Relaxed structures: R-3m MoB2(10-11) on P21/m Zn3Mo2O9(001)

5 cells of MoB2(10-11) on 2 of Zn3Mo2O9(001), with [3-52-1] along [1-10]; the film is strained by +2.6% and +1.0% in the plane and −0.6% along its normal. The learned potential PET-MAD placed the film on the substrate, for up to three pairs of terminations. DFT then relaxed up to 6 Å on each side of the interface, with the rest of the substrate held and the rest of the film rigid, and the same atoms of each slab alone.

The interface (100 B, 74 Mo, 108 O and 36 Zn atoms), relaxed in r2SCAN+rVV10:
318
Lattice="7.0909 7.7214 0 -7.0909 7.7214 0 0 0 48" pbc="T T F"
O -1.775 3.381 6.913
O -1.775 11.102 6.913
O 1.771 4.559 6.989
O 1.771 12.28 6.989
Zn -3.547 3.959 7.069
Zn -0.001 3.959 7.071
Zn 3.543 3.959 7.069
Zn -0.001 11.681 7.071
O -1.779 7.882 8.039
O 5.312 7.882 8.039
Zn -1.775 2.074 8.343
O 0.332 2.291 8.342
Zn -1.775 9.796 8.343
O -3.879 10.012 8.344
O 0.332 10.013 8.342
O 3.212 10.012 8.344
O -0.333 5.463 8.549
O -0.333 13.184 8.549
O -3.216 5.458 8.555
O 3.875 5.458 8.555
Zn 1.77 5.648 8.591
Zn 1.77 13.369 8.591
O -5.319 7.57 8.746
O 1.772 7.57 8.746
Mo -1.776 6.405 8.982
Mo 5.315 6.405 8.982
Mo -5.319 9.286 9.084
Mo 1.772 9.286 9.084
O -1.774 2.199 10.31
O -1.774 9.92 10.31
O 1.773 5.049 10.471
O 1.773 12.77 10.471
O -1.774 6.799 10.692
O 5.317 6.798 10.692
O -5.32 9.523 10.819
O 1.771 9.523 10.819
Mo -1.773 2.426 12.044
Mo -1.773 10.147 12.044
Mo 1.773 5.428 12.181
Mo 1.773 13.149 12.181
O -1.773 4.16 12.338
O -1.773 11.881 12.338
Zn -1.773 6.088 12.512
Zn 5.318 6.088 12.512
O -3.886 6.386 12.622
O 0.34 6.386 12.622
O 3.205 6.386 12.622
O 0.34 14.108 12.622
Zn 1.773 1.994 12.747
Zn 1.773 9.715 12.747
O -0.341 1.674 12.787
O -3.205 9.396 12.787
O -0.341 9.396 12.787
O 3.886 9.396 12.787
O 1.773 3.917 13.09
O 1.773 11.638 13.09
O -1.773 7.024 14.222
O 5.318 7.024 14.222
Zn 0 0.067 14.268
Zn -3.545 7.788 14.268
Zn 0 7.788 14.268
Zn 3.545 7.788 14.268
O -5.318 8.552 14.314
O 1.773 8.552 14.314
O -1.773 3.938 15.446
O -1.773 11.659 15.446
O -3.886 6.18 15.749
O 0.341 6.18 15.749
O 3.205 6.18 15.749
O 0.341 13.901 15.749
Zn -1.773 5.861 15.789
Zn 5.318 5.861 15.789
O -0.34 1.468 15.915
O -3.205 9.19 15.915
O -0.34 9.19 15.915
O 3.886 9.19 15.915
Zn -5.318 9.488 16.024
Zn 1.773 9.488 16.024
O 1.773 3.695 16.198
O 1.773 11.416 16.198
Mo -1.773 2.427 16.355
Mo -1.773 10.148 16.355
Mo 1.773 5.429 16.492
Mo 1.773 13.15 16.492
O -1.773 5.999 17.725
O 5.318 5.999 17.725
O -5.318 8.886 17.882
O 1.773 8.886 17.882
O -1.773 2.796 18.073
O -1.773 10.517 18.073
O 1.773 5.683 18.229
O 1.773 13.404 18.229
Mo -1.773 6.253 19.463
Mo 5.318 6.253 19.463
Mo -5.318 9.255 19.6
Mo 1.773 9.255 19.6
O -1.773 7.987 19.757
O 5.318 7.987 19.757
Zn -1.773 2.194 19.93
Zn -1.773 9.915 19.93
O 0.34 2.492 20.04
O -3.886 10.214 20.04
O 0.34 10.214 20.04
O 3.205 10.214 20.04
O -3.205 5.502 20.205
O -0.341 5.502 20.205
O 3.886 5.502 20.205
Zn -5.318 5.821 20.166
Zn 1.773 5.821 20.166
O -0.341 13.223 20.205
O -5.318 7.744 20.508
O 1.773 7.744 20.508
O -1.773 3.13 21.64
O -1.773 10.852 21.64
Zn -3.545 3.894 21.687
Zn 0 3.894 21.687
Zn 3.545 3.894 21.687
O 1.773 4.658 21.733
Zn 0 11.615 21.687
O 1.773 12.379 21.733
O 3.08 9.714 22.743
O -1.773 7.765 22.865
O 5.318 7.765 22.865
O 0.374 2.201 23.033
Zn -1.66 1.919 23.083
O 0.29 9.995 23.238
O -3.84 10.065 23.218
O -0.336 5.318 23.27
O -5.171 7.486 23.31
Zn -1.801 9.687 23.283
O -3.212 5.245 23.372
O 3.855 5.343 23.382
O -0.339 13.054 23.434
Zn 1.76 5.6 23.482
Zn 1.781 13.277 23.543
Mo -1.775 6.24 23.752
Mo 5.299 6.291 23.809
Mo -5.281 9.167 23.776
Mo 1.8 9.276 23.839
O 1.685 7.512 24.004
O -2.018 2.331 24.884
O 1.639 4.506 25.156
O -1.888 9.496 25.27
O 2.254 10.092 25.371
O -1.692 6.555 25.471
O 5.2 6.899 25.461
O -5.443 9.175 25.504
O 1.757 13.168 25.526
O -1.163 12.048 26.292
Mo 4.507 9.968 26.539
Mo -1.801 10.495 26.744
Mo 1.717 4.533 26.898
Zn -0.995 7.239 27.115
O -3.63 10.784 27.134
O -2.727 3.909 27.163
Zn 5.575 6.177 27.174
O 3.277 8.776 27.234
O -0.254 9.103 27.221
Zn 1.518 9.785 27.225
O 3.071 5.69 27.316
Mo -5.296 5.806 27.253
O -4.142 7.334 27.277
O -1.24 1.387 27.422
O 0.422 5.732 27.405
Zn -5.586 8.884 27.436
O 0.4 14.83 27.449
O 0.823 3.036 27.556
O 1.773 11.685 27.864
B 5.817 8.944 28.894
Mo -3.563 4.181 29.137
Mo -3.454 7.372 29.15
B -1.304 10.456 29.108
Mo 3.659 5.841 29.204
B -1.325 7.353 29.199
Mo -3.439 10.465 29.195
B -1.303 13.535 29.221
Mo 3.514 8.896 29.316
B -1.294 4.25 29.416
Mo 0.372 11.989 29.515
Mo 0.37 2.783 29.627
Mo 0.334 5.797 29.609
Mo -6.718 7.34 29.601
Mo 0.313 8.891 29.618
B 5.234 7.424 29.748
B -1.88 2.662 29.783
B -1.909 5.813 29.779
B -1.887 8.913 29.815
B -1.858 11.994 29.837
B 2.095 4.292 30.002
B -5 5.813 30.01
B 2.042 7.349 30.03
B -4.98 8.915 30.002
B 2.05 10.407 30.098
B 2.178 2.737 30.949
B 2.15 5.822 30.95
B -4.91 7.37 30.938
B 2.122 8.878 30.992
B 2.127 11.984 30.954
B -1.015 2.719 31.439
B -1.013 5.805 31.449
B 6.096 7.375 31.418
B -1.005 8.907 31.452
B -1.015 11.986 31.465
Mo -3.276 5.79 31.648
Mo 3.84 4.273 31.677
Mo 3.842 7.372 31.7
Mo -3.264 8.905 31.688
Mo 3.839 10.452 31.696
Mo 0.693 1.186 32.031
Mo 0.695 4.269 32.035
Mo 0.694 13.533 32.017
Mo 0.678 7.347 32.052
Mo 0.681 10.447 32.051
B -1.538 7.359 32.347
B 5.565 8.902 32.344
B -1.525 13.552 32.338
B -1.533 4.26 32.353
B -1.534 10.454 32.352
B 2.393 2.729 32.706
B 2.392 5.816 32.707
B -4.694 7.356 32.699
B 2.384 8.901 32.726
B 2.382 11.989 32.705
B 2.455 4.271 33.573
B -4.634 5.813 33.564
B 2.454 7.353 33.575
B -4.637 8.901 33.57
B 2.45 10.45 33.574
B -0.687 1.173 33.974
B -0.687 4.262 33.974
B -0.687 7.35 33.974
B -0.687 10.439 33.974
B -0.687 13.527 33.974
Mo -2.908 4.276 34.239
Mo 4.183 5.821 34.239
Mo -2.908 7.365 34.239
Mo 4.183 8.909 34.239
Mo -2.908 10.453 34.239
Mo 1.012 2.717 34.634
Mo 1.012 5.806 34.634
Mo -6.079 7.35 34.634
Mo 1.012 8.895 34.634
Mo 1.012 11.983 34.634
B -1.208 2.735 34.897
B -1.208 5.824 34.897
B 5.883 7.368 34.897
B -1.208 8.912 34.897
B -1.208 12.001 34.897
B 2.73 4.268 35.292
B -4.361 5.812 35.292
B 2.73 7.356 35.292
B -4.361 8.9 35.292
B 2.73 10.445 35.292
B 2.791 5.812 36.146
B -4.3 7.357 36.146
B 2.791 8.901 36.146
B -4.3 10.445 36.146
B 2.791 11.989 36.146
B -0.359 2.724 36.545
B -0.359 5.813 36.545
B 6.732 7.357 36.545
B -0.359 8.901 36.545
B -0.359 11.99 36.545
Mo -2.582 5.815 36.826
Mo 4.509 7.359 36.826
Mo -2.582 8.903 36.826
Mo 4.509 10.447 36.826
Mo -2.582 11.992 36.826
Mo 1.338 4.267 37.174
Mo 1.338 7.355 37.174
Mo -5.753 8.9 37.174
Mo 1.338 10.444 37.174
Mo 1.338 13.532 37.174
B -0.876 1.183 37.452
B -0.876 4.271 37.452
B -0.876 7.36 37.452
B -0.876 10.448 37.452
B -0.876 13.537 37.452
B 3.053 5.812 37.862
B -4.038 7.356 37.862
B 3.053 8.9 37.862
B -4.038 10.445 37.862
B 3.053 11.989 37.862
B 3.108 4.268 38.729
B -3.983 5.812 38.729
B 3.108 7.356 38.729
B -3.983 8.901 38.729
B 3.108 10.445 38.729
B -0.027 1.181 39.195
B -0.027 4.269 39.195
B -0.027 7.358 39.195
B -0.027 10.446 39.195
B -0.027 13.535 39.195
Mo -2.322 4.269 39.368
Mo 4.769 5.813 39.368
Mo -2.322 7.357 39.368
Mo 4.769 8.902 39.368
Mo -2.322 10.446 39.368
Mo 1.671 2.724 39.633
Mo 1.671 5.813 39.633
Mo -5.42 7.357 39.633
Mo 1.671 8.901 39.633
Mo 1.671 11.99 39.633
B -0.649 2.727 39.685
B -0.649 5.816 39.685
B 6.442 7.36 39.685
B -0.649 8.904 39.685
B -0.649 11.993 39.685
B 3.272 4.269 40.587
B -3.819 5.813 40.587
B 3.272 7.357 40.587
B -3.819 8.902 40.587
B 3.272 10.446 40.587
B -3.778 4.268 41.091
B 3.313 5.813 41.091
B -3.778 7.357 41.091
B 3.313 8.901 41.091
B -3.778 10.445 41.091

The strained slab of R-3m MoB2(10-11) alone (100 B and 50 Mo atoms), relaxed in r2SCAN+rVV10:
150
Lattice="7.0909 7.7214 0 -7.0909 7.7214 0 0 0 25.6" pbc="T T F"
B -1.259 4.307 6.845
B -1.259 7.395 6.845
B 5.832 8.94 6.845
B -1.259 10.484 6.845
B -1.259 13.572 6.845
Mo -3.492 4.307 6.968
Mo 3.599 5.851 6.968
Mo -3.492 7.395 6.968
Mo 3.599 8.94 6.968
Mo -3.492 10.484 6.968
B -1.893 2.763 7.305
Mo 0.336 2.762 7.283
B -1.893 5.851 7.305
Mo 0.336 5.851 7.283
Mo -6.755 7.395 7.283
B 5.198 7.395 7.305
B -1.893 8.939 7.305
Mo 0.336 8.939 7.283
B -1.893 12.028 7.304
Mo 0.336 12.028 7.283
B 2.036 4.307 7.61
B -5.055 5.851 7.61
B 2.036 7.395 7.61
B -5.055 8.939 7.61
B 2.036 10.484 7.61
B 2.164 2.762 8.607
B 2.164 5.851 8.607
B -4.927 7.395 8.607
B 2.164 8.939 8.607
B 2.164 12.028 8.607
B -0.993 2.762 9.091
B -0.993 5.851 9.091
B 6.098 7.395 9.091
B -0.993 8.939 9.091
B -0.993 12.028 9.091
Mo 3.846 4.306 9.349
Mo -3.245 5.851 9.349
Mo 3.846 7.395 9.349
Mo -3.245 8.939 9.349
Mo 3.846 10.483 9.349
Mo 0.692 1.216 9.725
Mo 0.692 4.305 9.725
Mo 0.692 7.394 9.725
Mo 0.692 10.482 9.725
Mo 0.692 13.571 9.725
B -1.511 4.308 10
B -1.511 7.396 10
B 5.58 8.94 10
B -1.511 10.485 10
B -1.511 13.573 10
B 2.393 2.762 10.36
B 2.393 5.85 10.36
B -4.698 7.395 10.36
B 2.393 8.939 10.36
B 2.393 12.027 10.36
B 2.474 4.306 11.225
B -4.617 5.85 11.225
B 2.474 7.394 11.225
B -4.617 8.939 11.225
B 2.474 10.483 11.225
B -0.672 1.211 11.631
B -0.672 4.299 11.631
B -0.672 7.388 11.631
B -0.672 10.476 11.631
B -0.672 13.565 11.631
Mo -2.893 4.314 11.896
Mo 4.198 5.858 11.896
Mo -2.893 7.402 11.896
Mo 4.198 8.947 11.896
Mo -2.893 10.491 11.896
Mo 1.027 2.755 12.291
Mo 1.027 5.844 12.291
Mo -6.063 7.388 12.291
Mo 1.027 8.932 12.291
Mo 1.027 12.021 12.291
B -1.193 2.773 12.554
B -1.193 5.861 12.554
B 5.898 7.406 12.554
B -1.193 8.95 12.554
B -1.193 12.038 12.554
B 2.745 4.305 12.949
B -4.346 5.849 12.949
B 2.745 7.394 12.949
B -4.346 8.938 12.949
B 2.745 10.482 12.949
B 2.806 5.85 13.803
B -4.285 7.394 13.803
B 2.806 8.938 13.803
B -4.285 10.483 13.803
B 2.806 12.027 13.803
B -0.344 2.762 14.203
B -0.344 5.85 14.203
B 6.747 7.395 14.203
B -0.344 8.939 14.203
B -0.344 12.027 14.203
Mo -2.567 5.852 14.483
Mo 4.524 7.396 14.483
Mo -2.567 8.941 14.483
Mo 4.524 10.485 14.483
Mo -2.567 12.029 14.483
Mo 1.353 4.304 14.831
Mo 1.353 7.393 14.831
Mo -5.738 8.937 14.831
Mo 1.353 10.482 14.831
Mo 1.353 13.57 14.831
B -0.86 1.22 15.109
B -0.86 4.309 15.109
B -0.86 7.397 15.109
B -0.86 10.486 15.109
B -0.86 13.574 15.109
B 3.068 5.85 15.519
B -4.023 7.394 15.519
B 3.068 8.938 15.519
B -4.023 10.482 15.519
B 3.068 12.027 15.519
B 3.123 4.305 16.386
B -3.968 5.85 16.386
B 3.123 7.394 16.386
B -3.968 8.938 16.386
B 3.123 10.483 16.386
B -0.012 1.218 16.852
B -0.012 4.307 16.852
B -0.012 7.395 16.852
B -0.012 10.484 16.852
B -0.012 13.572 16.852
Mo -2.306 4.306 17.025
Mo 4.785 5.851 17.025
Mo -2.306 7.395 17.025
Mo 4.785 8.939 17.025
Mo -2.306 10.484 17.025
B -0.634 2.765 17.342
Mo 1.686 2.762 17.291
B -0.634 5.853 17.342
Mo 1.686 5.85 17.291
Mo -5.405 7.394 17.291
B 6.457 7.398 17.342
B -0.634 8.942 17.342
Mo 1.686 8.939 17.291
B -0.634 12.03 17.342
Mo 1.686 12.027 17.291
B 3.287 4.306 18.245
B -3.804 5.851 18.245
B 3.287 7.395 18.245
B -3.804 8.939 18.245
B 3.287 10.483 18.245
B -3.763 4.306 18.748
B 3.328 5.85 18.748
B -3.763 7.395 18.748
B 3.328 8.939 18.748
B -3.763 10.483 18.748

The interface (100 B, 74 Mo, 108 O and 36 Zn atoms), relaxed in r2SCAN+rVV10:
318
Lattice="7.0909 7.7214 0 -7.0909 7.7214 0 0 0 48" pbc="T T F"
O -1.775 3.381 7.044
O -1.775 11.102 7.044
O 1.771 4.559 7.12
O 1.771 12.28 7.12
Zn -3.547 3.959 7.201
Zn -0.001 3.959 7.202
Zn 3.543 3.959 7.201
Zn -0.001 11.681 7.202
O -1.779 7.882 8.171
O 5.312 7.882 8.171
Zn -1.775 2.074 8.475
O 0.332 2.291 8.474
Zn -1.775 9.796 8.475
O -3.879 10.012 8.476
O 0.332 10.013 8.474
O 3.212 10.012 8.476
O -3.216 5.458 8.686
O -0.333 5.463 8.681
O 3.875 5.458 8.686
Zn 1.77 5.648 8.723
O -0.333 13.184 8.681
Zn 1.77 13.369 8.723
O -5.319 7.57 8.878
O 1.772 7.57 8.878
Mo -1.776 6.405 9.114
Mo 5.315 6.405 9.114
Mo -5.319 9.286 9.216
Mo 1.772 9.286 9.216
O -1.774 2.199 10.441
O -1.774 9.92 10.441
O 1.773 5.049 10.603
O 1.773 12.77 10.603
O -1.774 6.799 10.824
O 5.317 6.798 10.824
O -5.32 9.523 10.95
O 1.771 9.523 10.95
Mo -1.773 2.426 12.176
Mo -1.773 10.147 12.176
Mo 1.773 5.428 12.313
Mo 1.773 13.149 12.313
O -1.773 4.16 12.47
O -1.773 11.881 12.47
Zn -1.773 6.088 12.644
Zn 5.318 6.088 12.644
O -3.886 6.386 12.753
O 0.34 6.386 12.753
O 3.205 6.386 12.753
O 0.34 14.108 12.753
O -0.341 1.674 12.918
Zn 1.773 1.994 12.879
O -3.205 9.396 12.918
O -0.341 9.396 12.918
O 3.886 9.396 12.918
Zn 1.773 9.715 12.879
O 1.773 3.917 13.222
O 1.773 11.638 13.222
Zn 0 0.067 14.4
O -1.773 7.024 14.353
O 5.318 7.024 14.353
Zn -3.545 7.788 14.4
Zn 0 7.788 14.4
Zn 3.545 7.788 14.4
O -5.318 8.552 14.446
O 1.773 8.552 14.446
O -1.773 3.938 15.578
O -1.773 11.659 15.578
Zn -1.773 5.861 15.921
Zn 5.318 5.861 15.921
O -3.886 6.18 15.881
O 0.341 6.18 15.881
O 3.205 6.18 15.881
O 0.341 13.901 15.881
O -0.34 1.468 16.046
O -3.205 9.19 16.046
O -0.34 9.19 16.046
O 3.886 9.19 16.046
Zn -5.318 9.488 16.156
Zn 1.773 9.488 16.156
O 1.773 3.695 16.33
O 1.773 11.416 16.33
Mo -1.773 2.427 16.487
Mo -1.773 10.148 16.487
Mo 1.773 5.429 16.623
Mo 1.773 13.15 16.623
O -1.773 5.999 17.857
O 5.318 5.999 17.857
O -5.318 8.886 18.013
O 1.773 8.886 18.013
O -1.773 2.796 18.205
O -1.773 10.517 18.205
O 1.773 5.683 18.361
O 1.773 13.404 18.361
Mo -1.773 6.253 19.595
Mo 5.318 6.253 19.595
Mo -5.318 9.255 19.731
Mo 1.773 9.255 19.731
O -1.773 7.987 19.888
O 5.318 7.987 19.888
Zn -1.773 2.194 20.062
Zn -1.773 9.915 20.062
O 0.34 2.492 20.172
O -3.886 10.214 20.172
O 0.34 10.214 20.172
O 3.205 10.214 20.172
O -3.205 5.502 20.337
O -0.341 5.502 20.337
O 3.886 5.502 20.337
Zn -5.318 5.821 20.297
Zn 1.773 5.821 20.297
O -0.341 13.223 20.337
O -5.318 7.744 20.64
O 1.773 7.744 20.64
O -1.773 3.13 21.772
Zn -3.545 3.894 21.818
Zn 0 3.894 21.818
Zn 3.545 3.894 21.818
O -1.773 10.852 21.772
Zn 0 11.615 21.818
O 1.773 4.658 21.864
O 1.773 12.379 21.864
O -1.773 7.765 22.996
O 5.318 7.765 22.996
O 3.058 9.881 22.962
O -3.955 9.953 23.146
O -5.564 7.553 23.233
O 0.223 9.867 23.213
Zn 5.275 9.653 23.254
O 3.897 5.272 23.413
Zn -1.851 9.705 23.367
O -0.317 12.962 23.408
O 0.245 2.382 23.516
O -0.316 5.311 23.544
Zn 1.789 13.376 23.548
O -3.215 5.324 23.567
Zn 1.802 5.487 23.707
Mo 5.345 6.204 23.836
O 1.757 7.443 23.848
Mo -5.37 9.161 23.872
Mo 1.72 9.2 23.887
Mo -1.75 6.28 23.96
O 4.704 9.953 25.059
O -2.082 10.241 25.275
O 1.608 13.652 25.504
O 5.393 6.446 25.556
O -5.081 8.959 25.585
O 1.795 9.767 25.552
O 2.204 5.123 25.676
O -1.725 6.702 25.664
Mo -1.704 2.518 26.641
O -0.927 4.086 26.627
O 0.857 7.278 26.758
O -0.643 1.066 27.006
Mo -2.25 10.305 27.028
Mo 2.193 6.214 27.069
Mo 1.74 13.423 27.237
Zn 1.227 9.367 27.31
Zn -1.407 5.886 27.442
Zn 5.619 7.001 27.425
Zn -5.703 8.622 27.372
O 3.66 7.264 27.478
O -3.552 5.721 27.627
O -3.138 8.909 27.696
O -0.609 10.146 27.723
O 1.685 11.558 27.7
O -2.962 11.813 27.682
O 1.446 2.811 27.755
O 4.07 10.283 27.794
O -0.049 13.466 27.916
B 1.803 2.805 29.002
B -5.297 7.317 29.009
B 1.811 11.757 29.047
B 1.795 5.594 29.087
B 1.782 8.781 29.169
B -1.333 5.718 29.567
Mo 3.428 7.22 29.728
Mo 3.509 4.154 29.842
Mo -3.658 5.712 29.762
B 5.713 7.258 29.814
Mo -3.577 8.784 29.825
Mo 3.495 10.298 29.864
B -1.322 2.622 29.959
B -1.345 8.751 29.992
B -1.32 11.871 29.985
Mo 0.325 7.221 30.143
Mo 0.308 13.428 30.077
Mo 0.304 1.058 30.177
Mo 0.319 4.168 30.18
Mo 0.328 10.284 30.159
B -1.931 4.207 30.324
B 5.153 5.717 30.334
B -1.938 7.177 30.349
B 5.141 8.786 30.366
B -1.936 10.319 30.381
B 2.028 2.607 30.707
B -5.053 7.255 30.72
B 2.051 11.861 30.734
B 2.057 5.684 30.764
B 2.054 8.768 30.797
B 2.092 4.134 31.627
B -5.009 5.697 31.583
B 2.099 7.229 31.63
B -4.992 8.79 31.603
B 2.086 10.333 31.639
B -1.067 4.158 32.037
B -1.059 7.237 32.036
B -1.055 13.42 32.03
B 6.02 8.776 32.059
B -1.051 10.325 32.065
Mo -3.297 4.154 32.29
Mo 3.798 5.691 32.29
Mo -3.299 7.238 32.285
Mo 3.799 8.786 32.313
Mo -3.29 10.32 32.293
Mo 0.65 2.602 32.648
Mo 0.634 5.692 32.65
Mo -6.446 7.243 32.637
Mo 0.648 11.878 32.638
Mo 0.647 8.778 32.658
B -1.58 5.695 32.947
B -1.58 2.611 32.958
B 5.51 7.234 32.953
B -1.578 8.773 32.96
B -1.576 11.875 32.957
B 2.347 4.145 33.344
B -4.745 5.698 33.333
B 2.349 7.232 33.349
B -4.748 8.783 33.337
B 2.346 10.331 33.352
B 2.408 5.692 34.2
B -4.683 7.237 34.2
B 2.408 8.781 34.2
B -4.683 10.325 34.2
B 2.408 11.869 34.2
B -0.74 2.611 34.594
B -0.74 5.7 34.594
B 6.351 7.244 34.594
B -0.74 8.788 34.594
B -0.74 11.877 34.594
Mo -2.961 5.685 34.859
Mo 4.13 7.23 34.859
Mo -2.961 8.774 34.859
Mo 4.13 10.318 34.859
Mo -2.961 11.862 34.859
Mo 0.96 1.067 35.254
Mo 0.96 4.156 35.254
Mo 0.96 7.244 35.254
Mo 0.96 10.333 35.254
Mo 0.96 13.421 35.254
B -1.261 4.138 35.517
B -1.261 7.226 35.517
B 5.83 8.771 35.517
B -1.261 10.315 35.517
B -1.261 13.404 35.517
B 2.678 5.694 35.912
B -4.413 7.238 35.912
B 2.678 8.783 35.912
B -4.413 10.327 35.912
B 2.678 11.871 35.912
B 2.738 4.149 36.758
B -4.353 5.693 36.758
B 2.738 7.238 36.758
B -4.353 8.782 36.758
B 2.738 10.326 36.758
B -0.41 1.061 37.18
B -0.41 4.149 37.18
B -0.41 7.238 37.18
B -0.41 10.326 37.18
B -0.41 13.415 37.18
Mo -2.627 4.147 37.435
Mo 4.464 5.691 37.435
Mo -2.627 7.235 37.435
Mo 4.464 8.78 37.435
Mo -2.627 10.324 37.435
Mo 1.29 2.606 37.805
Mo 1.29 5.694 37.805
Mo -5.801 7.239 37.805
Mo 1.29 8.783 37.805
Mo 1.29 11.871 37.805
B -0.927 2.603 38.116
B -0.927 5.691 38.116
B 6.164 7.236 38.116
B -0.927 8.78 38.116
B -0.927 11.869 38.116
B 3.018 4.15 38.455
B -4.073 5.694 38.455
B 3.018 7.238 38.455
B -4.073 8.783 38.455
B 3.018 10.327 38.455
B 3.085 5.695 39.288
B -4.006 7.239 39.288
B 3.085 8.783 39.288
B -4.006 10.327 39.288
B 3.085 11.872 39.288
B -0.052 2.604 39.877
B -0.052 5.693 39.877
B -0.052 8.781 39.877
B -0.052 11.87 39.877
B -0.052 14.959 39.877
Mo -2.384 2.606 40.016
Mo -2.384 5.694 40.016
Mo 4.707 7.238 40.016
Mo -2.384 8.783 40.016
Mo -2.384 11.871 40.016
B -0.661 1.059 40.342
B -0.661 4.148 40.342
Mo 1.719 4.152 40.27
B -0.661 7.236 40.342
Mo 1.719 7.241 40.27
Mo -5.372 8.785 40.27
B -0.661 10.325 40.342
Mo 1.719 10.329 40.27
B -0.661 13.413 40.342
Mo 1.719 13.418 40.27
B 3.221 5.691 40.977
B -3.87 7.236 40.977
B 3.221 8.78 40.977
B -3.87 10.324 40.977
B 3.221 11.869 40.977

The strained slab of R-3m MoB2(10-11) alone (100 B and 50 Mo atoms), relaxed in r2SCAN+rVV10:
150
Lattice="7.0909 7.7214 0 -7.0909 7.7214 0 0 0 25.6" pbc="T T F"
B 1.827 2.591 6.867
B 1.827 5.679 6.867
B -5.264 7.223 6.867
B 1.827 8.768 6.867
B 1.827 11.856 6.867
B -1.375 2.59 7.536
B -1.375 5.679 7.536
B 5.716 7.223 7.536
B -1.375 8.768 7.536
B -1.375 11.856 7.536
Mo 3.366 4.134 7.552
Mo -3.725 5.679 7.552
Mo 3.366 7.223 7.552
Mo -3.725 8.767 7.551
Mo 3.366 10.311 7.552
Mo 0.361 1.047 7.846
Mo 0.361 4.136 7.846
Mo 0.361 7.224 7.846
Mo 0.361 10.313 7.846
Mo 0.361 13.401 7.846
B -1.957 4.135 7.994
B 5.134 5.679 7.994
B -1.957 7.223 7.994
B 5.134 8.767 7.994
B -1.957 10.312 7.994
B 2.004 2.591 8.554
B 2.004 5.679 8.554
B -5.087 7.223 8.554
B 2.004 8.768 8.554
B 2.004 11.856 8.554
B 2.09 4.135 9.384
B -5.001 5.679 9.384
B 2.09 7.223 9.384
B -5.001 8.768 9.384
B 2.09 10.312 9.384
B -1.08 4.135 9.763
B -1.08 7.223 9.763
B 6.011 8.768 9.763
B -1.08 10.312 9.763
B -1.08 13.4 9.763
Mo -3.299 4.134 10.066
Mo 3.792 5.678 10.066
Mo -3.299 7.223 10.066
Mo 3.792 8.767 10.066
Mo -3.299 10.311 10.066
Mo 0.628 2.592 10.412
Mo 0.628 5.68 10.412
Mo -6.463 7.224 10.412
Mo 0.628 8.769 10.412
Mo 0.628 11.857 10.412
B -1.586 2.589 10.679
B -1.586 5.678 10.679
B 5.505 7.222 10.679
B -1.586 8.767 10.679
B -1.586 11.855 10.679
B 2.337 4.135 11.098
B -4.754 5.679 11.098
B 2.337 7.223 11.098
B -4.754 8.767 11.098
B 2.337 10.312 11.098
B 2.398 5.679 11.944
B -4.693 7.223 11.944
B 2.398 8.767 11.944
B -4.693 10.312 11.944
B 2.398 11.856 11.944
B -0.75 2.598 12.337
B -0.75 5.686 12.337
B 6.341 7.231 12.337
B -0.75 8.775 12.337
B -0.75 11.863 12.337
Mo -2.971 5.672 12.602
Mo 4.12 7.216 12.602
Mo -2.971 8.76 12.602
Mo 4.12 10.305 12.602
Mo -2.971 11.849 12.602
Mo 0.949 1.053 12.997
Mo 0.949 4.142 12.997
Mo 0.949 7.231 12.997
Mo 0.949 10.319 12.997
Mo 0.949 13.408 12.997
B -1.271 4.124 13.26
B -1.271 7.213 13.26
B 5.82 8.757 13.26
B -1.271 10.302 13.26
B -1.271 13.39 13.26
B 2.667 5.681 13.655
B -4.424 7.225 13.655
B 2.667 8.769 13.655
B -4.424 10.313 13.655
B 2.667 11.858 13.655
B 2.727 4.136 14.502
B -4.364 5.68 14.502
B 2.727 7.224 14.502
B -4.364 8.769 14.502
B 2.727 10.313 14.502
B -0.421 1.047 14.924
B -0.421 4.136 14.924
B -0.421 7.224 14.924
B -0.421 10.313 14.924
B -0.421 13.401 14.924
Mo -2.638 4.133 15.179
Mo 4.453 5.678 15.179
Mo -2.638 7.222 15.179
Mo 4.453 8.766 15.179
Mo -2.638 10.31 15.179
Mo 1.28 2.592 15.548
Mo 1.28 5.681 15.548
Mo -5.811 7.225 15.548
Mo 1.28 8.769 15.548
Mo 1.28 11.858 15.548
B -0.938 2.589 15.86
B -0.938 5.678 15.86
B 6.153 7.222 15.86
B -0.938 8.766 15.86
B -0.938 11.855 15.86
B 3.007 4.136 16.198
B -4.084 5.681 16.198
B 3.007 7.225 16.198
B -4.084 8.769 16.198
B 3.007 10.313 16.198
B 3.074 5.681 17.031
B -4.017 7.225 17.031
B 3.074 8.77 17.031
B -4.017 10.314 17.031
B 3.074 11.858 17.031
B -0.063 2.591 17.621
B -0.063 5.679 17.621
B -0.063 8.768 17.621
B -0.063 11.857 17.621
B -0.063 14.945 17.621
Mo -2.395 5.681 17.76
Mo 4.696 7.225 17.76
Mo -2.395 8.769 17.76
Mo 4.696 10.313 17.76
Mo -2.395 11.858 17.76
Mo 1.708 4.139 18.013
Mo 1.708 7.227 18.013
Mo -5.383 8.772 18.013
Mo 1.708 10.316 18.013
Mo 1.708 13.404 18.013
B -0.672 1.046 18.086
B -0.672 4.134 18.086
B -0.672 7.223 18.086
B -0.672 10.311 18.086
B -0.672 13.4 18.086
B 3.211 5.678 18.72
B -3.88 7.222 18.72
B 3.211 8.767 18.72
B -3.88 10.311 18.72
B 3.211 11.855 18.72
